Relaxed structures from a DFT study of Ni on Ag's site at the top of the slip by 1/6[11-2] on (111) in Ag (Fm-3m)

They can include metastable forms and reference structures, such as a clean host or a free molecule. Learned potentials proposed many of the starting structures, and made any amorphous part.

A guest at one site (Ag107Ni), relaxed in r2SCAN with the slip held:
108
Lattice="8.7081 -5.0276 0 0 10.0552 0 0.7547 0.4357 21.4072" pbc="T T T"
Ag 5.802 -1.675 1.15
Ag 7.256 0.838 1.148
Ag 1.45 5.862 1.15
Ag 4.354 5.865 1.148
Ag 8.707 -1.677 1.153
Ag 1.452 0.839 1.155
Ag 4.354 0.839 1.155
Ag 2.904 3.351 1.155
Ag 5.809 3.354 1.154
Ag 8.709 3.353 1.154
Ag 7.258 5.866 1.154
Ag 2.902 8.379 1.153
Ag 8.709 -3.352 3.533
Ag 4.345 -0.833 3.535
Ag 7.251 -0.836 3.521
Ag 2.905 1.677 3.535
Ag 5.809 1.679 3.527
Ag 8.706 1.674 3.52
Ag 1.451 4.18 3.535
Ag 4.359 4.191 3.527
Ag 7.267 4.196 3.54
Ag 2.901 6.697 3.521
Ag 5.803 6.703 3.52
Ag 1.452 9.219 3.533
Ag 7.243 -2.509 5.882
Ag 2.876 0.017 5.928
Ag 5.792 0.009 5.903
Ag 8.702 -0.007 5.89
Ag 1.453 2.483 5.928
Ag 4.365 2.52 5.901
Ag 7.269 2.523 5.907
Ag 2.904 5.012 5.903
Ag 5.82 5.034 5.907
Ag 8.738 5.045 5.937
Ag 1.448 7.528 5.882
Ag 4.345 7.54 5.89
Ag 8.72 -1.705 8.228
Ni 1.457 0.841 8.203
Ag 2.884 8.404 8.228
Ag 5.802 -1.678 8.257
Ag 4.274 0.83 8.274
Ag 7.249 0.849 8.259
Ag 2.856 3.286 8.274
Ag 5.807 3.353 8.272
Ag 8.76 3.417 8.272
Ag 1.448 5.864 8.257
Ag 4.359 5.854 8.259
Ag 7.339 5.878 8.272
Ag 2.182 -0.363 10.58
Ag 0.777 2.071 10.58
Ag 6.56 -2.919 10.69
Ag 5.11 -0.403 10.69
Ag 8.022 -0.416 10.674
Ag 3.671 2.12 10.708
Ag 6.563 2.106 10.704
Ag 2.206 4.627 10.69
Ag 5.105 4.631 10.704
Ag 7.997 4.617 10.709
Ag 0.752 7.141 10.69
Ag 3.651 7.155 10.674
Ag 8.027 -2.086 13.035
Ag 0.763 0.441 13.031
Ag 3.651 0.428 13.044
Ag 2.197 2.948 13.044
Ag 2.207 7.995 13.035
Ag 5.111 -2.083 13.057
Ag 6.561 0.427 13.06
Ag 5.106 2.948 13.072
Ag 8.011 2.949 13.072
Ag 0.752 5.468 13.057
Ag 3.65 5.469 13.06
Ag 6.559 5.464 13.072
Ag 8.017 -3.754 15.425
Ag 3.658 -1.241 15.426
Ag 6.564 -1.246 15.427
Ag 2.207 1.274 15.423
Ag 5.108 1.269 15.431
Ag 8.009 1.272 15.435
Ag 0.754 3.789 15.426
Ag 3.653 3.789 15.431
Ag 6.558 3.786 15.441
Ag 2.203 6.308 15.427
Ag 5.107 6.3 15.435
Ag 0.757 8.82 15.425
Ag 6.562 -2.917 17.805
Ag 2.207 -0.401 17.804
Ag 5.109 -0.404 17.805
Ag 8.011 -0.404 17.807
Ag 0.756 2.112 17.804
Ag 3.658 2.112 17.806
Ag 6.559 2.11 17.81
Ag 2.205 4.626 17.805
Ag 5.107 4.625 17.81
Ag 8.012 4.626 17.806
Ag 0.754 7.141 17.805
Ag 3.656 7.14 17.807
Ag 5.108 -2.079 20.181
Ag 8.012 -2.079 20.183
Ag 0.755 0.436 20.182
Ag 3.658 0.436 20.184
Ag 6.559 0.435 20.183
Ag 2.206 2.95 20.184
Ag 5.109 2.95 20.186
Ag 8.012 2.95 20.183
Ag 0.754 5.463 20.181
Ag 3.657 5.462 20.183
Ag 6.561 5.464 20.183
Ag 2.206 7.978 20.183

A guest at one site (Ag107Ni), relaxed in r2SCAN with the slip held:
108
Lattice="8.7081 -5.0276 0 0 10.0552 0 0.7547 0.4357 21.4072" pbc="T T T"
Ag 5.804 -1.68 1.152
Ag 8.706 -1.674 1.152
Ag 1.461 0.844 1.165
Ag 4.354 0.84 1.165
Ag 7.247 0.844 1.165
Ag 2.904 3.351 1.165
Ag 5.804 3.351 1.165
Ag 8.711 3.354 1.152
Ag 1.448 5.867 1.152
Ag 4.354 5.854 1.165
Ag 7.26 5.867 1.152
Ag 2.903 8.376 1.152
Ag 8.718 -3.345 3.527
Ag 4.354 -0.848 3.518
Ag 7.246 -0.833 3.526
Ag 8.698 1.683 3.527
Ag 1.442 4.195 3.518
Ag 7.266 4.195 3.518
Ag 2.902 6.692 3.526
Ag 5.806 6.691 3.527
Ag 1.462 9.223 3.527
Ag 2.934 1.694 3.569
Ag 5.775 1.694 3.569
Ag 4.354 4.154 3.569
Ag 7.257 -2.514 5.885
Ag 2.93 0.049 5.885
Ag 5.777 0.049 5.883
Ag 8.708 0 5.884
Ag 1.508 2.513 5.885
Ni 4.353 2.513 5.881
Ag 7.2 2.514 5.885
Ag 2.931 4.979 5.883
Ag 5.777 4.978 5.885
Ag 8.708 5.028 5.886
Ag 1.451 7.542 5.885
Ag 4.354 7.542 5.884
Ag 5.808 -1.665 8.241
Ag 8.72 -1.682 8.246
Ag 4.356 0.874 8.198
Ag 2.935 3.336 8.198
Ag 5.77 3.332 8.2
Ag 8.696 3.345 8.246
Ag 1.462 5.862 8.241
Ag 7.245 5.858 8.246
Ag 2.904 8.393 8.246
Ag 1.443 0.833 8.257
Ag 7.266 0.832 8.251
Ag 4.353 5.876 8.251
Ag 6.556 -2.914 10.684
Ag 2.205 -0.404 10.693
Ag 5.104 -0.391 10.669
Ag 8.012 -0.404 10.686
Ag 0.753 2.111 10.693
Ag 3.655 2.11 10.67
Ag 6.56 2.119 10.674
Ag 2.213 4.615 10.669
Ag 5.115 4.621 10.674
Ag 8.013 4.626 10.687
Ag 0.755 7.135 10.684
Ag 3.656 7.14 10.686
Ag 5.108 -2.075 13.057
Ag 8.01 -2.078 13.062
Ag 0.753 0.435 13.064
Ag 3.658 0.437 13.057
Ag 6.56 0.437 13.054
Ag 2.208 2.949 13.057
Ag 5.109 2.95 13.054
Ag 8.012 2.948 13.059
Ag 0.757 5.461 13.057
Ag 3.658 5.463 13.054
Ag 6.559 5.464 13.059
Ag 2.205 7.976 13.062
Ag 8.011 -3.754 15.437
Ag 3.657 -1.239 15.434
Ag 6.559 -1.239 15.435
Ag 2.206 1.274 15.434
Ag 5.109 1.274 15.433
Ag 8.011 1.273 15.434
Ag 0.755 3.787 15.434
Ag 3.658 3.788 15.433
Ag 6.56 3.788 15.434
Ag 2.206 6.3 15.435
Ag 5.108 6.301 15.434
Ag 0.755 8.814 15.437
Ag 6.56 -2.917 17.812
Ag 2.207 -0.402 17.812
Ag 5.109 -0.402 17.812
Ag 8.011 -0.402 17.81
Ag 0.756 2.112 17.812
Ag 3.657 2.111 17.812
Ag 6.56 2.112 17.813
Ag 2.206 4.625 17.812
Ag 5.109 4.625 17.813
Ag 8.011 4.625 17.813
Ag 0.754 7.139 17.812
Ag 3.657 7.139 17.81
Ag 5.109 -2.082 20.187
Ag 8.012 -2.078 20.185
Ag 0.758 0.437 20.188
Ag 3.659 0.436 20.19
Ag 6.559 0.436 20.19
Ag 5.109 2.949 20.191
Ag 2.207 2.95 20.19
Ag 8.011 2.95 20.19
Ag 0.752 5.465 20.187
Ag 3.657 5.463 20.19
Ag 6.56 5.462 20.19
Ag 2.206 7.977 20.185

A guest at one site (Ag107Ni), relaxed in r2SCAN with the slip held:
108
Lattice="8.7081 -5.0276 0 0 10.0552 0 0.7547 0.4357 21.4072" pbc="T T T"
Ag 8.699 -1.671 1.147
Ag 5.814 3.357 1.147
Ag 2.903 8.369 1.147
Ag 5.794 -1.671 1.155
Ag 7.247 0.845 1.156
Ag 1.482 0.856 1.198
Ag 4.324 0.856 1.199
Ag 2.903 3.316 1.199
Ag 8.719 3.357 1.155
Ag 1.45 5.853 1.155
Ag 4.355 5.854 1.156
Ag 7.266 5.872 1.155
Ag 8.764 -3.352 3.514
Ag 4.326 -0.789 3.514
Ag 7.257 -0.838 3.514
Ni 2.903 1.676 3.514
Ag 5.749 1.676 3.514
Ag 8.708 1.676 3.514
Ag 1.48 4.141 3.514
Ag 4.326 4.141 3.514
Ag 7.257 4.19 3.514
Ag 2.903 6.704 3.514
Ag 5.805 6.704 3.514
Ag 1.479 9.266 3.514
Ag 2.902 0.036 5.829
Ag 1.482 2.496 5.829
Ag 4.323 2.496 5.829
Ag 7.267 -2.521 5.873
Ag 5.814 -0.005 5.881
Ag 8.719 -0.005 5.872
Ag 7.247 2.507 5.873
Ag 2.903 5.038 5.881
Ag 5.795 5.022 5.873
Ag 8.699 5.022 5.882
Ag 1.45 7.554 5.873
Ag 4.355 7.553 5.872
Ag 5.81 -1.677 8.248
Ag 8.719 -1.681 8.233
Ag 1.453 0.839 8.234
Ag 4.352 0.838 8.234
Ag 7.259 0.836 8.247
Ag 5.794 3.345 8.234
Ag 2.902 3.35 8.234
Ag 8.704 3.351 8.249
Ag 1.453 5.87 8.248
Ag 4.353 5.869 8.247
Ag 7.254 5.863 8.249
Ag 2.904 8.391 8.233
Ag 6.559 -2.916 10.69
Ag 2.205 -0.401 10.684
Ag 5.109 -0.4 10.686
Ag 8.013 -0.405 10.685
Ag 0.755 2.11 10.684
Ag 3.658 2.112 10.683
Ag 6.561 2.113 10.685
Ag 2.208 4.625 10.686
Ag 5.11 4.625 10.685
Ag 8.011 4.625 10.691
Ag 0.754 7.138 10.69
Ag 3.655 7.142 10.685
Ag 5.108 -2.078 13.064
Ag 8.012 -2.078 13.063
Ag 0.755 0.436 13.063
Ag 3.657 0.436 13.063
Ag 6.56 0.436 13.063
Ag 2.206 2.95 13.063
Ag 5.109 2.95 13.063
Ag 8.011 2.949 13.066
Ag 0.755 5.462 13.064
Ag 3.658 5.463 13.063
Ag 6.56 5.464 13.066
Ag 2.206 7.978 13.063
Ag 8.012 -3.753 15.441
Ag 3.657 -1.24 15.441
Ag 6.559 -1.24 15.439
Ag 2.206 1.273 15.44
Ag 5.109 1.274 15.441
Ag 8.011 1.274 15.441
Ag 0.755 3.787 15.441
Ag 3.657 3.787 15.441
Ag 6.56 3.787 15.442
Ag 2.206 6.301 15.439
Ag 5.109 6.301 15.441
Ag 0.756 8.815 15.441
Ag 6.56 -2.916 17.815
Ag 2.207 -0.402 17.82
Ag 5.108 -0.402 17.819
Ag 8.008 -0.401 17.817
Ag 0.756 2.113 17.82
Ag 3.657 2.112 17.821
Ag 6.559 2.112 17.819
Ag 2.205 4.625 17.819
Ag 5.109 4.624 17.819
Ag 8.014 4.627 17.817
Ag 0.755 7.139 17.815
Ag 3.657 7.136 17.817
Ag 5.108 -2.082 20.188
Ag 8.009 -2.076 20.188
Ag 0.765 0.441 20.202
Ag 3.658 0.437 20.202
Ag 6.55 0.441 20.202
Ag 2.208 2.949 20.202
Ag 5.107 2.949 20.201
Ag 8.014 2.952 20.188
Ag 0.751 5.464 20.188
Ag 3.657 5.452 20.202
Ag 6.564 5.465 20.188
Ag 2.207 7.974 20.188

A guest at one site (Ag107Ni), relaxed in r2SCAN with the slip held:
108
Lattice="8.7081 -5.0276 0 0 10.0552 0 0.7547 0.4357 21.4072" pbc="T T T"
Ag 5.805 -1.676 1.143
Ag 8.736 -1.725 1.143
Ni 1.451 0.838 1.143
Ag 4.298 0.838 1.143
Ag 7.257 0.838 1.143
Ag 2.875 3.303 1.143
Ag 5.805 3.352 1.143
Ag 8.736 3.401 1.143
Ag 1.451 5.866 1.143
Ag 4.354 5.866 1.143
Ag 7.313 5.865 1.143
Ag 2.874 8.428 1.143
Ag 8.739 -3.37 3.458
Ag 4.363 -0.843 3.51
Ag 7.268 -0.843 3.502
Ag 2.872 1.658 3.459
Ag 5.796 1.669 3.502
Ag 8.707 1.688 3.502
Ag 1.451 4.2 3.51
Ag 4.343 4.185 3.502
Ag 7.248 4.185 3.511
Ag 2.904 6.716 3.502
Ag 5.815 6.697 3.502
Ag 1.451 9.253 3.458
Ag 7.267 -2.52 5.863
Ag 2.901 0.001 5.863
Ag 5.808 -0.002 5.876
Ag 8.709 0.004 5.876
Ag 1.451 2.512 5.863
Ag 4.344 2.508 5.863
Ag 7.253 2.513 5.877
Ag 2.902 5.031 5.876
Ag 5.803 5.025 5.877
Ag 8.71 5.028 5.863
Ag 4.358 7.54 5.876
Ag 1.451 7.553 5.863
Ag 5.809 -1.677 8.248
Ag 8.709 -1.676 8.246
Ag 1.451 0.838 8.244
Ag 4.353 0.837 8.245
Ag 5.802 3.35 8.248
Ag 2.901 3.351 8.245
Ag 8.708 3.353 8.246
Ag 1.452 5.869 8.248
Ag 7.258 5.865 8.246
Ag 2.903 8.38 8.246
Ag 7.257 0.838 8.251
Ag 4.354 5.865 8.251
Ag 6.561 -2.916 10.692
Ag 2.206 -0.402 10.691
Ag 5.108 -0.402 10.692
Ag 8.012 -0.403 10.693
Ag 0.755 2.111 10.691
Ag 3.658 2.112 10.692
Ag 6.56 2.112 10.694
Ag 2.206 4.625 10.692
Ag 5.109 4.626 10.694
Ag 8.011 4.625 10.691
Ag 0.755 7.14 10.692
Ag 3.657 7.14 10.693
Ag 5.108 -2.078 13.069
Ag 8.011 -2.078 13.071
Ag 0.754 0.435 13.07
Ag 3.657 0.436 13.071
Ag 6.559 0.436 13.07
Ag 2.206 2.949 13.071
Ag 5.109 2.95 13.071
Ag 8.013 2.95 13.07
Ag 0.755 5.463 13.069
Ag 3.657 5.463 13.07
Ag 6.561 5.464 13.07
Ag 2.206 7.977 13.071
Ag 8.012 -3.753 15.449
Ag 3.656 -1.24 15.448
Ag 6.557 -1.238 15.445
Ag 2.206 1.274 15.449
Ag 5.108 1.274 15.448
Ag 8.012 1.274 15.443
Ag 0.754 3.787 15.448
Ag 3.658 3.786 15.448
Ag 6.563 3.789 15.446
Ag 2.206 6.298 15.445
Ag 5.109 6.301 15.443
Ag 0.756 8.815 15.449
Ag 6.558 -2.914 17.818
Ag 2.206 -0.401 17.831
Ag 5.099 -0.397 17.831
Ag 8.008 -0.401 17.817
Ag 0.756 2.111 17.831
Ag 3.656 2.111 17.83
Ag 6.563 2.114 17.817
Ag 2.206 4.614 17.831
Ag 5.112 4.627 17.817
Ag 8.021 4.631 17.831
Ag 0.756 7.136 17.818
Ag 3.656 7.135 17.817
Ag 5.098 -2.073 20.192
Ag 8.003 -2.073 20.184
Ag 6.55 0.442 20.192
Ag 0.786 0.454 20.235
Ag 3.627 0.454 20.235
Ag 2.206 2.914 20.235
Ag 5.118 2.955 20.183
Ag 8.022 2.955 20.192
Ag 0.754 5.451 20.192
Ag 3.658 5.451 20.192
Ag 6.57 5.47 20.192
Ag 2.206 7.967 20.184

A guest at one site (Ag107Ni), relaxed in r2SCAN with the slip held:
108
Lattice="8.7081 -5.0276 0 0 10.0552 0 0.7547 0.4357 21.4072" pbc="T T T"
Ag 5.816 -1.681 1.131
Ag 8.708 -1.666 1.139
Ag 1.42 0.82 1.088
Ag 4.344 0.831 1.131
Ag 7.256 0.85 1.131
Ag 2.892 3.347 1.131
Ag 5.797 3.347 1.139
Ag 8.708 3.387 1.087
Ag 7.287 5.848 1.087
Ag 1.452 5.878 1.131
Ag 4.364 5.859 1.131
Ag 2.912 8.374 1.139
Ag 8.708 -3.353 3.492
Ag 4.357 -0.84 3.505
Ag 7.258 -0.834 3.506
Ag 2.893 1.67 3.492
Ag 5.802 1.675 3.506
Ag 8.708 1.687 3.492
Ag 1.451 4.193 3.505
Ag 4.351 4.187 3.506
Ag 7.258 4.191 3.493
Ag 2.906 6.702 3.506
Ag 5.815 6.698 3.492
Ag 1.45 9.218 3.492
Ag 7.258 -2.514 5.874
Ag 2.902 -0.001 5.874
Ag 5.805 0 5.879
Ag 8.708 0.004 5.877
Ag 1.45 2.514 5.874
Ag 4.351 2.512 5.876
Ag 7.256 2.515 5.874
Ag 2.902 5.027 5.879
Ag 5.806 5.027 5.874
Ag 8.708 5.028 5.873
Ag 1.452 7.542 5.874
Ag 4.357 7.54 5.877
Ag 5.806 -1.676 8.255
Ag 8.708 -1.676 8.252
Ag 1.452 0.838 8.253
Ag 4.353 0.837 8.254
Ag 7.257 0.839 8.253
Ag 2.902 3.351 8.254
Ag 5.805 3.352 8.252
Ag 8.708 3.352 8.252
Ag 1.452 5.866 8.255
Ag 4.355 5.865 8.253
Ag 7.257 5.865 8.252
Ag 2.903 8.38 8.252
Ag 6.56 -2.916 10.699
Ag 2.206 -0.402 10.699
Ag 5.108 -0.402 10.699
Ag 8.011 -0.403 10.697
Ag 0.755 2.111 10.699
Ag 3.658 2.112 10.699
Ag 6.561 2.112 10.698
Ag 2.206 4.625 10.699
Ag 5.11 4.626 10.698
Ag 8.011 4.625 10.699
Ag 0.754 7.139 10.699
Ag 3.657 7.139 10.697
Ag 5.106 -2.076 13.075
Ag 8.011 -2.079 13.077
Ag 0.755 0.436 13.079
Ag 3.656 0.437 13.078
Ag 6.56 0.436 13.073
Ag 2.206 2.948 13.078
Ag 8.013 2.95 13.078
Ag 5.112 2.951 13.075
Ag 0.755 5.46 13.075
Ag 3.658 5.464 13.073
Ag 6.561 5.464 13.078
Ag 2.205 7.977 13.077
Ag 6.556 -1.239 15.446
Ag 5.112 1.276 15.446
Ag 8.012 1.27 15.446
Ag 3.661 3.789 15.446
Ag 2.205 6.297 15.446
Ag 5.106 6.304 15.446
Ag 8.013 -3.755 15.46
Ag 3.647 -1.234 15.46
Ag 2.205 1.273 15.459
Ag 0.755 3.776 15.46
Ag 6.57 3.793 15.46
Ag 0.755 8.817 15.46
Ag 6.551 -2.911 17.813
Ag 5.099 -0.396 17.821
Ag 8.011 -0.414 17.821
Ag 3.666 2.117 17.812
Ag 6.571 2.117 17.821
Ag 2.207 4.613 17.821
Ag 5.118 4.632 17.821
Ag 0.755 7.129 17.813
Ag 3.646 7.144 17.821
Ag 2.176 -0.384 17.864
Ag 0.755 2.076 17.864
Ag 8.042 4.643 17.864
Ag 5.109 -2.078 20.18
Ag 8.04 -2.127 20.18
Ni 0.755 0.436 20.18
Ag 3.601 0.436 20.18
Ag 6.56 0.435 20.18
Ag 2.178 2.901 20.18
Ag 5.109 2.95 20.18
Ag 8.039 2.998 20.179
Ag 0.755 5.463 20.18
Ag 3.657 5.464 20.18
Ag 6.616 5.463 20.179
Ag 2.178 8.026 20.18
